Relaxed crystal structures

Sr2ScWO6 (R-3), relaxed in r2SCAN+U:
{"group": "R-3", "cell": {"a": 5.735, "c": 13.625}, "sites": [["Sr", "6c", 0, 0, 0.251], ["Sc", "3a", 0, 0, 0], ["W", "3b", 0, 0, 0.5], ["O", "18f", 0.0079, 0.4502, 0.2467]]}

Sr16FeSc7W8O48 (P-1), relaxed in r2SCAN+U:
{"group": "P-1", "cell": {"a": 11.316, "b": 11.321, "c": 11.36, "alpha": 119.62, "beta": 119.85, "gamma": 90.2}, "sites": [["Sr", "2i", 0.1144, 0.3801, 0.7436], ["Sr", "2i", 0.1159, 0.8789, 0.2409], ["Sr", "2i", 0.1318, 0.375, 0.2587], ["Sr", "2i", 0.1354, 0.8784, 0.764], ["Sr", "2i", 0.3647, 0.6236, 0.2392], ["Sr", "2i", 0.3685, 0.1218, 0.7403], ["Sr", "2i", 0.3831, 0.1207, 0.255], ["Sr", "2i", 0.3837, 0.6261, 0.7578], ["Fe", "1a", 0, 0, 0], ["Sc", "1b", 0, 0, 0.5], ["Sc", "1c", 0, 0.5, 0], ["Sc", "1d", 0.5, 0, 0], ["Sc", "1e", 0.5, 0.5, 0], ["Sc", "1f", 0.5, 0, 0.5], ["Sc", "1g", 0, 0.5, 0.5], ["Sc", "1h", 0.5, 0.5, 0.5], ["W", "2i", 0.248, 0.7518, 0.0002], ["W", "2i", 0.2492, 0.25, 0.0002], ["W", "2i", 0.2494, 0.2503, 0.5002], ["W", "2i", 0.2497, 0.7499, 0.4996], ["O", "2i", 0.1001, 0.6258, 0.7551], ["O", "2i", 0.1079, 0.1322, 0.27], ["O", "2i", 0.1212, 0.6583, 0.525], ["O", "2i", 0.1231, 0.1011, 0.7533], ["O", "2i", 0.125, 0.601, 0.2546], ["O", "2i", 0.1293, 0.1624, 0.0243], ["O", "2i", 0.1305, 0.6598, 0.0279], ["O", "2i", 0.1327, 0.1604, 0.5352], ["O", "2i", 0.1328, 0.3795, 0.9765], ["O", "2i", 0.1375, 0.8747, 0.478], ["O", "2i", 0.1514, 0.9016, 0.023], ["O", "2i", 0.1597, 0.4004, 0.5256], ["O", "2i", 0.3439, 0.1041, 0.4823], ["O", "2i", 0.3467, 0.6015, 0.9786], ["O", "2i", 0.3624, 0.625, 0.5206], ["O", "2i", 0.367, 0.8423, 0.9724], ["O", "2i", 0.3699, 0.1234, 0.0232], ["O", "2i", 0.3697, 0.3418, 0.4698], ["O", "2i", 0.3743, 0.3408, 0.9759], ["O", "2i", 0.3753, 0.8972, 0.7452], ["O", "2i", 0.3783, 0.3995, 0.2467], ["O", "2i", 0.3791, 0.8427, 0.4762], ["O", "2i", 0.3954, 0.3736, 0.7395], ["O", "2i", 0.3963, 0.8772, 0.2448]]}

Sr16Sc7GaW8O48 (P-1), relaxed in r2SCAN+U:
{"group": "P-1", "cell": {"a": 11.281, "b": 11.287, "c": 11.339, "alpha": 60.18, "beta": 60.34, "gamma": 89.85}, "sites": [["Sr", "2i", 0.1269, 0.377, 0.2418], ["Sr", "2i", 0.1269, 0.8776, 0.2546], ["Sr", "2i", 0.1276, 0.8763, 0.7563], ["Sr", "2i", 0.1318, 0.3776, 0.7389], ["Sr", "2i", 0.3724, 0.1219, 0.2595], ["Sr", "2i", 0.3742, 0.6208, 0.7418], ["Sr", "2i", 0.3753, 0.1279, 0.7542], ["Sr", "2i", 0.3747, 0.6222, 0.2466], ["Sc", "1a", 0, 0, 0], ["Sc", "1b", 0, 0, 0.5], ["Sc", "1c", 0, 0.5, 0], ["Sc", "1d", 0.5, 0, 0], ["Sc", "1e", 0.5, 0.5, 0], ["Sc", "1f", 0.5, 0, 0.5], ["Sc", "1g", 0, 0.5, 0.5], ["Ga", "1h", 0.5, 0.5, 0.5], ["W", "2i", 0.2502, 0.7501, 1], ["W", "2i", 0.2514, 0.251, 0.4999], ["W", "2i", 0.2507, 0.7476, 0.5004], ["W", "2i", 0.2515, 0.2513, 0.9976], ["O", "2i", 0.0977, 0.3432, 0.5317], ["O", "2i", 0.0998, 0.8366, 0.0245], ["O", "2i", 0.1017, 0.8457, 0.5185], ["O", "2i", 0.1046, 0.341, 0.019], ["O", "2i", 0.1274, 0.6043, 0.7456], ["O", "2i", 0.132, 0.6032, 0.2452], ["O", "2i", 0.1391, 0.1013, 0.0136], ["O", "2i", 0.1402, 0.1086, 0.5147], ["O", "2i", 0.1472, 0.1251, 0.2437], ["O", "2i", 0.1498, 0.1193, 0.7452], ["O", "2i", 0.1579, 0.6189, 0.977], ["O", "2i", 0.1581, 0.624, 0.4799], ["O", "2i", 0.3431, 0.8817, 0.0215], ["O", "2i", 0.3438, 0.8715, 0.5208], ["O", "2i", 0.3504, 0.3809, 0.2551], ["O", "2i", 0.3592, 0.3795, 0.7462], ["O", "2i", 0.3626, 0.4007, 0.9831], ["O", "2i", 0.365, 0.3912, 0.4862], ["O", "2i", 0.3682, 0.8978, 0.7548], ["O", "2i", 0.3733, 0.8933, 0.2551], ["O", "2i", 0.3972, 0.1602, 0.9777], ["O", "2i", 0.3998, 0.6629, 0.9765], ["O", "2i", 0.4017, 0.6456, 0.4808], ["O", "2i", 0.4034, 0.1565, 0.4676]]}

Sr16LaSc7W8O48 (P-1), relaxed in r2SCAN+U:
{"group": "P-1", "cell": {"a": 11.38, "b": 11.425, "c": 11.428, "alpha": 90.25, "beta": 119.63, "gamma": 119.78}, "sites": [["Sr", "2i", 0.2364, 0.6149, 0.3694], ["Sr", "2i", 0.2464, 0.1198, 0.8669], ["Sr", "2i", 0.2459, 0.3684, 0.6296], ["Sr", "2i", 0.2551, 0.8639, 0.1408], ["Sr", "2i", 0.2615, 0.6364, 0.8752], ["Sr", "2i", 0.2623, 0.8868, 0.6253], ["Sr", "2i", 0.2694, 0.3992, 0.1292], ["Sr", "2i", 0.2709, 0.1436, 0.3865], ["La", "1a", 0, 0, 0], ["Sc", "1b", 0, 0, 0.5], ["Sc", "1c", 0, 0.5, 0], ["Sc", "1d", 0.5, 0, 0], ["Sc", "1e", 0.5, 0.5, 0], ["Sc", "1f", 0.5, 0, 0.5], ["Sc", "1g", 0, 0.5, 0.5], ["Sc", "1h", 0.5, 0.5, 0.5], ["W", "2i", 0.0001, 0.2519, 0.7463], ["W", "2i", 0.0023, 0.7481, 0.7485], ["W", "2i", 0.4931, 0.7454, 0.7461], ["W", "2i", 0.4995, 0.2495, 0.7502], ["O", "2i", 0.0156, 0.1178, 0.3617], ["O", "2i", 0.0161, 0.6132, 0.8605], ["O", "2i", 0.0157, 0.8535, 0.4013], ["O", "2i", 0.0186, 0.3582, 0.8955], ["O", "2i", 0.0298, 0.408, 0.6577], ["O", "2i", 0.035, 0.3732, 0.4019], ["O", "2i", 0.0408, 0.9117, 0.1844], ["O", "2i", 0.0582, 0.8685, 0.9081], ["O", "2i", 0.2425, 0.3435, 0.8782], ["O", "2i", 0.2429, 0.3617, 0.3427], ["O", "2i", 0.2436, 0.8417, 0.3793], ["O", "2i", 0.2487, 0.8609, 0.8398], ["O", "2i", 0.2543, 0.1305, 0.6468], ["O", "2i", 0.2549, 0.6308, 0.149], ["O", "2i", 0.2589, 0.6599, 0.6302], ["O", "2i", 0.2804, 0.1853, 0.1477], ["O", "2i", 0.4582, 0.6184, 0.5913], ["O", "2i", 0.4608, 0.5947, 0.8405], ["O", "2i", 0.4665, 0.1256, 0.0984], ["O", "2i", 0.4695, 0.1011, 0.3441], ["O", "2i", 0.4759, 0.1248, 0.6065], ["O", "2i", 0.4758, 0.6274, 0.1039], ["O", "2i", 0.4816, 0.37, 0.6338], ["O", "2i", 0.4827, 0.8701, 0.1332]]}

Sr16Sc7ZrW8O48 (P1), relaxed in r2SCAN+U:
{"group": "P1", "cell": {"a": 11.373, "b": 11.388, "c": 11.36, "alpha": 60.22, "beta": 60.06, "gamma": 60.17}, "sites": [["Sr", "1a", 0.1255, 0.1255, 0.6255], ["Sr", "1a", 0.1072, 0.6205, 0.6316], ["Sr", "1a", 0.3558, 0.8711, 0.3817], ["Sr", "1a", 0.377, 0.3721, 0.383], ["Sr", "1a", 0.1092, 0.1237, 0.1307], ["Sr", "1a", 0.13, 0.6178, 0.1309], ["Sr", "1a", 0.3816, 0.8724, 0.8764], ["Sr", "1a", 0.3616, 0.3707, 0.8796], ["Sr", "1a", 0.6268, 0.129, 0.6298], ["Sr", "1a", 0.6073, 0.623, 0.6284], ["Sr", "1a", 0.856, 0.8665, 0.3858], ["Sr", "1a", 0.874, 0.3669, 0.3886], ["Sr", "1a", 0.6042, 0.129, 0.1249], ["Sr", "1a", 0.6261, 0.624, 0.1298], ["Sr", "1a", 0.8764, 0.8685, 0.878], ["Sr", "1a", 0.8561, 0.3711, 0.8782], ["Zr", "1a", -0.0089, -0.0044, 0.0076], ["Sc", "1a", -0.0089, 0.4968, 0.5056], ["Sc", "1a", -0.0084, -0.0019, 0.5072], ["Sc", "1a", -0.0081, 0.4993, 0.0049], ["Sc", "1a", 0.4934, -0.0033, 0.0048], ["Sc", "1a", 0.4942, 0.4973, 0.5029], ["Sc", "1a", 0.4926, -0.0056, 0.5053], ["Sc", "1a", 0.4919, 0.4965, 0.0033], ["W", "1a", 0.2434, 0.7457, 0.2563], ["W", "1a", 0.2435, 0.2477, 0.7545], ["W", "1a", 0.2427, 0.7461, 0.7544], ["W", "1a", 0.2421, 0.2469, 0.2552], ["W", "1a", 0.7408, 0.7461, 0.2557], ["W", "1a", 0.741, 0.2478, 0.7552], ["W", "1a", 0.742, 0.747, 0.7551], ["W", "1a", 0.7417, 0.2477, 0.2559], ["O", "1a", 0.1542, 0.8655, 0.0985], ["O", "1a", 0.1473, 0.3655, 0.6139], ["O", "1a", 0.3322, 0.6275, 0.4092], ["O", "1a", 0.3349, 0.1266, 0.8987], ["O", "1a", 0.0908, 0.1516, 0.8792], ["O", "1a", 0.0917, 0.6511, 0.379], ["O", "1a", 0.3917, 0.3426, 0.6314], ["O", "1a", 0.3943, 0.8411, 0.1324], ["O", "1a", 0.3599, 0.1003, 0.6555], ["O", "1a", 0.3619, 0.6024, 0.6658], ["O", "1a", 0.116, 0.3951, 0.3532], ["O", "1a", 0.123, 0.8924, 0.3446], ["O", "1a", 0.1216, 0.8386, 0.6297], ["O", "1a", 0.1248, 0.3385, 0.137], ["O", "1a", 0.3606, 0.6568, 0.8809], ["O", "1a", 0.36, 0.157, 0.3726], ["O", "1a", 0.1197, 0.1231, 0.4033], ["O", "1a", 0.1164, 0.6271, 0.9075], ["O", "1a", 0.3648, 0.3706, 0.1057], ["O", "1a", 0.3652, 0.8695, 0.604], ["O", "1a", 0.3677, 0.0971, 0.1588], ["O", "1a", 0.3604, 0.6016, 0.1646], ["O", "1a", 0.1266, 0.3946, 0.8539], ["O", "1a", 0.1189, 0.8956, 0.8429], ["O", "1a", 0.6532, 0.8652, 0.1085], ["O", "1a", 0.6426, 0.3766, 0.6011], ["O", "1a", 0.8335, 0.6299, 0.3995], ["O", "1a", 0.8391, 0.1181, 0.9121], ["O", "1a", 0.5896, 0.1528, 0.8795], ["O", "1a", 0.5868, 0.6586, 0.3797], ["O", "1a", 0.8932, 0.3419, 0.6318], ["O", "1a", 0.8995, 0.8345, 0.1303], ["O", "1a", 0.862, 0.0934, 0.6624], ["O", "1a", 0.866, 0.5969, 0.66], ["O", "1a", 0.6129, 0.4007, 0.3455], ["O", "1a", 0.6259, 0.902, 0.3444], ["O", "1a", 0.6231, 0.8444, 0.6276], ["O", "1a", 0.6236, 0.3446, 0.1273], ["O", "1a", 0.8609, 0.6475, 0.8831], ["O", "1a", 0.8609, 0.1503, 0.3831], ["O", "1a", 0.6207, 0.1331, 0.3968], ["O", "1a", 0.6198, 0.6336, 0.8987], ["O", "1a", 0.8674, 0.3567, 0.1116], ["O", "1a", 0.8642, 0.8605, 0.6125], ["O", "1a", 0.874, 0.089, 0.166], ["O", "1a", 0.8565, 0.5907, 0.1665], ["O", "1a", 0.6213, 0.4018, 0.848], ["O", "1a", 0.6185, 0.8988, 0.8488]]}

CrO (Pmmn), relaxed in r2SCAN+U:
{"group": "Pmmn", "origin": 2, "cell": {"a": 2.902, "b": 5.752, "c": 2.809}, "sites": [["Cr", "2a", 0.25, 0.25, 0.1648], ["O", "2b", 0.25, 0.75, 0.3327]]}

Sr16Sc7CrW8O48 (P-1), relaxed in r2SCAN+U:
{"group": "P-1", "cell": {"a": 11.264, "b": 11.304, "c": 11.328, "alpha": 60.12, "beta": 60.43, "gamma": 89.91}, "sites": [["Sr", "2i", 0.1217, 0.3715, 0.2465], ["Sr", "2i", 0.1236, 0.8728, 0.7596], ["Sr", "2i", 0.1241, 0.874, 0.2567], ["Sr", "2i", 0.1299, 0.3769, 0.7386], ["Sr", "2i", 0.3752, 0.1256, 0.2581], ["Sr", "2i", 0.3782, 0.1331, 0.7516], ["Sr", "2i", 0.3782, 0.6251, 0.7393], ["Sr", "2i", 0.3783, 0.6257, 0.2431], ["Sc", "1a", 0, 0, 0], ["Sc", "1b", 0, 0, 0.5], ["Sc", "1c", 0, 0.5, 0], ["Sc", "1d", 0.5, 0, 0], ["Sc", "1e", 0.5, 0.5, 0], ["Sc", "1f", 0.5, 0, 0.5], ["Sc", "1g", 0, 0.5, 0.5], ["Cr", "1h", 0.5, 0.5, 0.5], ["W", "2i", 0.2499, 0.75, 0.0001], ["W", "2i", 0.2513, 0.2518, 0.4999], ["W", "2i", 0.251, 0.2519, 0.9971], ["W", "2i", 0.2524, 0.7487, 0.4994], ["O", "2i", 0.101, 0.6274, 0.5262], ["O", "2i", 0.101, 0.638, 0.0236], ["O", "2i", 0.1066, 0.136, 0.7451], ["O", "2i", 0.1108, 0.1317, 0.2433], ["O", "2i", 0.1194, 0.1513, 0.4847], ["O", "2i", 0.1195, 0.1581, 0.9852], ["O", "2i", 0.1246, 0.6541, 0.2451], ["O", "2i", 0.1305, 0.6504, 0.744], ["O", "2i", 0.1555, 0.4022, 0.9822], ["O", "2i", 0.1562, 0.8919, 0.4806], ["O", "2i", 0.1596, 0.3974, 0.4745], ["O", "2i", 0.1604, 0.9065, 0.9676], ["O", "2i", 0.3403, 0.5943, 0.0321], ["O", "2i", 0.3412, 0.1047, 0.5255], ["O", "2i", 0.3452, 0.0996, 0.016], ["O", "2i", 0.3529, 0.6073, 0.5156], ["O", "2i", 0.3718, 0.8482, 0.255], ["O", "2i", 0.3749, 0.8448, 0.7551], ["O", "2i", 0.3817, 0.3436, 0.0114], ["O", "2i", 0.383, 0.3567, 0.5138], ["O", "2i", 0.3912, 0.3737, 0.7477], ["O", "2i", 0.3945, 0.365, 0.2546], ["O", "2i", 0.3981, 0.8619, 0.9773], ["O", "2i", 0.4022, 0.8717, 0.473]]}

Sr16CoSc7W8O48 (P1), relaxed in r2SCAN+U:
{"group": "P1", "cell": {"a": 11.342, "b": 11.35, "c": 11.341, "alpha": 60.28, "beta": 60.12, "gamma": 59.87}, "sites": [["Sr", "1a", 0.1255, 0.1255, 0.6255], ["Sr", "1a", 0.1384, 0.6283, 0.6267], ["Sr", "1a", 0.3874, 0.8777, 0.3765], ["Sr", "1a", 0.3723, 0.3777, 0.3751], ["Sr", "1a", 0.1385, 0.127, 0.1245], ["Sr", "1a", 0.1229, 0.6328, 0.1225], ["Sr", "1a", 0.3684, 0.8781, 0.8783], ["Sr", "1a", 0.3858, 0.3792, 0.8801], ["Sr", "1a", 0.6192, 0.1301, 0.6215], ["Sr", "1a", 0.6411, 0.6346, 0.6197], ["Sr", "1a", 0.8926, 0.8765, 0.3737], ["Sr", "1a", 0.8752, 0.3759, 0.3744], ["Sr", "1a", 0.6441, 0.1279, 0.1236], ["Sr", "1a", 0.6217, 0.6316, 0.1226], ["Sr", "1a", 0.8741, 0.8733, 0.8817], ["Sr", "1a", 0.8953, 0.3719, 0.8812], ["Co", "1a", 0.0078, 0.0029, 0.0009], ["Sc", "1a", 0.0066, 0.5056, 0.4995], ["Sc", "1a", 0.0068, 0.0039, 0.4986], ["Sc", "1a", 0.0051, 0.5038, -0.0004], ["Sc", "1a", 0.5064, 0.0009, 0.001], ["Sc", "1a", 0.506, 0.5032, 0.5002], ["Sc", "1a", 0.5075, 0.0019, 0.5015], ["Sc", "1a", 0.5059, 0.5021, 0.0025], ["W", "1a", 0.2554, 0.7534, 0.25], ["W", "1a", 0.2552, 0.251, 0.7519], ["W", "1a", 0.2553, 0.7543, 0.7512], ["W", "1a", 0.2565, 0.253, 0.2505], ["W", "1a", 0.7577, 0.7548, 0.249], ["W", "1a", 0.7574, 0.2527, 0.7512], ["W", "1a", 0.7564, 0.7531, 0.7503], ["W", "1a", 0.7574, 0.2518, 0.2498], ["O", "1a", 0.142, 0.8436, 0.1307], ["O", "1a", 0.1415, 0.3427, 0.6283], ["O", "1a", 0.3715, 0.6615, 0.373], ["O", "1a", 0.3715, 0.1628, 0.8719], ["O", "1a", 0.132, 0.1303, 0.8989], ["O", "1a", 0.1316, 0.6322, 0.403], ["O", "1a", 0.3798, 0.375, 0.6016], ["O", "1a", 0.3824, 0.8726, 0.0999], ["O", "1a", 0.3813, 0.1016, 0.6551], ["O", "1a", 0.373, 0.6064, 0.6585], ["O", "1a", 0.1369, 0.4055, 0.3444], ["O", "1a", 0.1269, 0.9046, 0.3458], ["O", "1a", 0.1578, 0.8711, 0.6023], ["O", "1a", 0.1613, 0.3701, 0.1089], ["O", "1a", 0.3553, 0.6334, 0.8983], ["O", "1a", 0.3499, 0.1363, 0.3936], ["O", "1a", 0.1052, 0.1582, 0.3799], ["O", "1a", 0.1091, 0.6535, 0.8796], ["O", "1a", 0.409, 0.3463, 0.1217], ["O", "1a", 0.4047, 0.8504, 0.6204], ["O", "1a", 0.375, 0.1024, 0.1549], ["O", "1a", 0.3864, 0.6009, 0.1559], ["O", "1a", 0.13, 0.4015, 0.8479], ["O", "1a", 0.1394, 0.8968, 0.8419], ["O", "1a", 0.6414, 0.8508, 0.119], ["O", "1a", 0.6421, 0.3459, 0.6253], ["O", "1a", 0.8727, 0.6579, 0.3802], ["O", "1a", 0.8698, 0.1623, 0.8716], ["O", "1a", 0.6302, 0.1437, 0.8924], ["O", "1a", 0.6302, 0.6328, 0.3965], ["O", "1a", 0.8808, 0.3649, 0.6062], ["O", "1a", 0.8812, 0.876, 0.1034], ["O", "1a", 0.8771, 0.104, 0.6633], ["O", "1a", 0.8768, 0.5959, 0.6619], ["O", "1a", 0.6355, 0.3996, 0.3422], ["O", "1a", 0.6313, 0.8989, 0.3416], ["O", "1a", 0.6638, 0.8703, 0.5968], ["O", "1a", 0.6651, 0.3733, 0.0958], ["O", "1a", 0.8502, 0.6362, 0.9026], ["O", "1a", 0.8472, 0.1343, 0.4053], ["O", "1a", 0.6062, 0.157, 0.3704], ["O", "1a", 0.6113, 0.6631, 0.8703], ["O", "1a", 0.9052, 0.3506, 0.1318], ["O", "1a", 0.9004, 0.8443, 0.6299], ["O", "1a", 0.8768, 0.1092, 0.1594], ["O", "1a", 0.8805, 0.6082, 0.1593], ["O", "1a", 0.6341, 0.4035, 0.836], ["O", "1a", 0.6362, 0.909, 0.8403]]}

Sr16BiSc7W8O48 (P-1), relaxed in r2SCAN+U:
{"group": "P-1", "cell": {"a": 11.365, "b": 11.407, "c": 11.413, "alpha": 90.3, "beta": 119.78, "gamma": 119.58}, "sites": [["Sr", "2i", 0.2378, 0.3697, 0.6155], ["Sr", "2i", 0.244, 0.8684, 0.1189], ["Sr", "2i", 0.2466, 0.6305, 0.368], ["Sr", "2i", 0.2528, 0.1389, 0.8649], ["Sr", "2i", 0.2618, 0.8757, 0.6365], ["Sr", "2i", 0.2632, 0.6257, 0.8876], ["Sr", "2i", 0.2676, 0.1283, 0.3964], ["Sr", "2i", 0.2694, 0.3838, 0.1429], ["Bi", "1a", 0, 0, 0], ["Sc", "1b", 0, 0, 0.5], ["Sc", "1c", 0, 0.5, 0], ["Sc", "1d", 0.5, 0, 0], ["Sc", "1e", 0.5, 0.5, 0], ["Sc", "1f", 0.5, 0, 0.5], ["Sc", "1g", 0, 0.5, 0.5], ["Sc", "1h", 0.5, 0.5, 0.5], ["W", "2i", 0.0002, 0.2534, 0.748], ["W", "2i", 0.0015, 0.7481, 0.748], ["W", "2i", 0.4939, 0.7468, 0.7462], ["W", "2i", 0.4996, 0.7503, 0.2495], ["O", "2i", 0.017, 0.3628, 0.1187], ["O", "2i", 0.0169, 0.4003, 0.8549], ["O", "2i", 0.0167, 0.8614, 0.6145], ["O", "2i", 0.0193, 0.8953, 0.359], ["O", "2i", 0.0301, 0.6577, 0.4077], ["O", "2i", 0.0352, 0.4018, 0.3731], ["O", "2i", 0.0421, 0.1814, 0.9117], ["O", "2i", 0.0534, 0.9069, 0.8684], ["O", "2i", 0.243, 0.8769, 0.3434], ["O", "2i", 0.2437, 0.3433, 0.3629], ["O", "2i", 0.2442, 0.3784, 0.8415], ["O", "2i", 0.2479, 0.8406, 0.8619], ["O", "2i", 0.2542, 0.6483, 0.1307], ["O", "2i", 0.2546, 0.1494, 0.6311], ["O", "2i", 0.2593, 0.6305, 0.66], ["O", "2i", 0.2767, 0.144, 0.1813], ["O", "2i", 0.4607, 0.5928, 0.6202], ["O", "2i", 0.4631, 0.8409, 0.5957], ["O", "2i", 0.4671, 0.098, 0.1258], ["O", "2i", 0.4704, 0.3436, 0.1007], ["O", "2i", 0.4737, 0.1028, 0.6264], ["O", "2i", 0.4737, 0.6045, 0.1245], ["O", "2i", 0.482, 0.1335, 0.8705], ["O", "2i", 0.4816, 0.6341, 0.3703]]}

Sr16Sc7TiW8O48 (P-1), relaxed in r2SCAN+U:
{"group": "P-1", "cell": {"a": 11.309, "b": 11.317, "c": 11.34, "alpha": 60.14, "beta": 60.26, "gamma": 89.88}, "sites": [["Sr", "2i", 0.1251, 0.3751, 0.2419], ["Sr", "2i", 0.126, 0.8759, 0.2579], ["Sr", "2i", 0.1282, 0.3776, 0.7405], ["Sr", "2i", 0.1288, 0.8781, 0.7554], ["Sr", "2i", 0.3722, 0.122, 0.2604], ["Sr", "2i", 0.3715, 0.6208, 0.2457], ["Sr", "2i", 0.3747, 0.6249, 0.7404], ["Sr", "2i", 0.3755, 0.1255, 0.7567], ["Sc", "1a", 0, 0, 0], ["Sc", "1b", 0, 0, 0.5], ["Sc", "1c", 0, 0.5, 0], ["Sc", "1d", 0.5, 0, 0], ["Sc", "1e", 0.5, 0.5, 0], ["Sc", "1f", 0.5, 0, 0.5], ["Sc", "1g", 0, 0.5, 0.5], ["Ti", "1h", 0.5, 0.5, 0.5], ["W", "2i", 0.2501, 0.7499, 0.0001], ["W", "2i", 0.251, 0.251, 0.5001], ["W", "2i", 0.2512, 0.7488, 0.4997], ["W", "2i", 0.2515, 0.251, 0.9979], ["O", "2i", 0.0956, 0.8417, 0.025], ["O", "2i", 0.0976, 0.343, 0.0266], ["O", "2i", 0.1045, 0.3417, 0.529], ["O", "2i", 0.1061, 0.8427, 0.5203], ["O", "2i", 0.1287, 0.6027, 0.7454], ["O", "2i", 0.1298, 0.6011, 0.2447], ["O", "2i", 0.132, 0.1022, 0.52], ["O", "2i", 0.1422, 0.1077, 0.0139], ["O", "2i", 0.1514, 0.1254, 0.2427], ["O", "2i", 0.1516, 0.1221, 0.7457], ["O", "2i", 0.154, 0.6239, 0.4749], ["O", "2i", 0.1606, 0.6242, 0.9781], ["O", "2i", 0.3394, 0.8759, 0.0218], ["O", "2i", 0.3464, 0.8746, 0.525], ["O", "2i", 0.3482, 0.3781, 0.2545], ["O", "2i", 0.3561, 0.3796, 0.7461], ["O", "2i", 0.3616, 0.3962, 0.9786], ["O", "2i", 0.3701, 0.8987, 0.7552], ["O", "2i", 0.3719, 0.3964, 0.4809], ["O", "2i", 0.372, 0.8969, 0.2547], ["O", "2i", 0.3934, 0.6525, 0.4795], ["O", "2i", 0.3958, 0.1575, 0.4712], ["O", "2i", 0.4043, 0.1583, 0.9699], ["O", "2i", 0.4046, 0.6584, 0.9753]]}

Sr16Sc7GaW8O48 (P-1), relaxed in HSE06:
{"group": "P-1", "cell": {"a": 11.27, "b": 11.272, "c": 11.307, "alpha": 119.61, "beta": 119.84, "gamma": 90.07}, "sites": [["Sr", "2i", 0.1133, 0.8735, 0.7479], ["Sr", "2i", 0.1146, 0.3735, 0.7483], ["Sr", "2i", 0.1341, 0.8729, 0.2471], ["Sr", "2i", 0.1385, 0.3746, 0.2505], ["Sr", "2i", 0.3673, 0.6255, 0.7497], ["Sr", "2i", 0.3679, 0.125, 0.7512], ["Sr", "2i", 0.3864, 0.131, 0.2557], ["Sr", "2i", 0.3858, 0.6238, 0.255], ["Sc", "1a", 0, 0, 0], ["Sc", "1b", 0, 0, 0.5], ["Sc", "1c", 0, 0.5, 0], ["Sc", "1d", 0.5, 0, 0], ["Sc", "1e", 0.5, 0.5, 0], ["Sc", "1f", 0.5, 0, 0.5], ["Sc", "1g", 0, 0.5, 0.5], ["Ga", "1h", 0.5, 0.5, 0.5], ["W", "2i", 0.2502, 0.75, 0.9999], ["W", "2i", 0.2509, 0.7487, 0.4997], ["W", "2i", 0.2517, 0.2505, 0.0018], ["W", "2i", 0.2515, 0.2522, 0.5007], ["O", "2i", 0.0962, 0.8418, 0.9727], ["O", "2i", 0.1, 0.345, 0.9792], ["O", "2i", 0.1217, 0.6036, 0.2552], ["O", "2i", 0.1255, 0.1543, 0.5231], ["O", "2i", 0.1274, 0.1049, 0.2557], ["O", "2i", 0.1277, 0.6557, 0.5287], ["O", "2i", 0.1317, 0.1069, 0.7571], ["O", "2i", 0.1317, 0.602, 0.7556], ["O", "2i", 0.134, 0.3709, 0.4757], ["O", "2i", 0.1355, 0.8712, 0.4795], ["O", "2i", 0.1595, 0.1261, 0.0218], ["O", "2i", 0.1612, 0.6282, 0.0256], ["O", "2i", 0.3395, 0.8725, 0.9753], ["O", "2i", 0.3421, 0.3758, 0.9817], ["O", "2i", 0.367, 0.6258, 0.517], ["O", "2i", 0.3689, 0.133, 0.5241], ["O", "2i", 0.3697, 0.8987, 0.2444], ["O", "2i", 0.3718, 0.845, 0.4708], ["O", "2i", 0.3746, 0.3961, 0.2527], ["O", "2i", 0.3746, 0.3968, 0.7448], ["O", "2i", 0.3787, 0.3534, 0.4766], ["O", "2i", 0.3786, 0.8947, 0.7439], ["O", "2i", 0.4023, 0.1562, 0.023], ["O", "2i", 0.4035, 0.6577, 0.0261]]}
